Relaxed point defects in NbSi2 (P6222)

Each is one defect in a periodic cell, named by the atoms that it adds and removes. Nearby atoms may have rearranged, and its site needn't be the most stable one. Unless it was free, the lattice is the bulk crystal's, which may come from another functional.

One interstitial H atom (HNb12Si24), relaxed in PBEsol with the lattice free:
37
Lattice="-9.5499 -0.009 0.0022 14.3233 0.0111 6.5756 -4.7671 8.2755 -0.0021" pbc="T T T"
Nb -2.408 -0.003 0.021
Si -9.564 1.307 0.025
Si -7.189 2.816 0.031
Si -2.371 2.817 0.044
Nb -9.56 4.124 0.021
Nb -4.779 4.143 0.01
Si -11.941 5.448 0.023
Si -7.168 5.455 0.013
Si -9.558 6.908 0.016
Si -4.784 6.953 0.018
Nb -11.944 8.266 0.021
Si -4.808 1.184 0.084
Si -1.159 0.657 2.212
Si 3.586 0.654 2.245
Nb -3.601 2.061 2.213
Nb 1.178 2.069 2.22
Si -6.025 3.47 2.21
Si -1.249 3.473 2.221
Si -3.538 4.789 2.211
Si 1.229 4.823 2.184
Nb -5.98 6.203 2.207
Nb -1.204 6.205 2.213
Si -8.417 7.609 2.216
Si -3.646 7.605 2.205
Si 1.337 3.557 4.346
Si 1.135 0.628 4.387
Si 5.899 0.663 4.405
Nb 3.563 2.074 4.41
Nb 8.335 2.061 4.414
Si 6.004 3.477 4.403
Si -1.269 4.8 4.397
Si 3.555 4.819 4.403
Nb 1.184 6.204 4.402
Nb 5.96 6.207 4.398
Si -1.15 7.61 4.41
Si 3.62 7.611 4.398
H 9.802 2.609 5.501
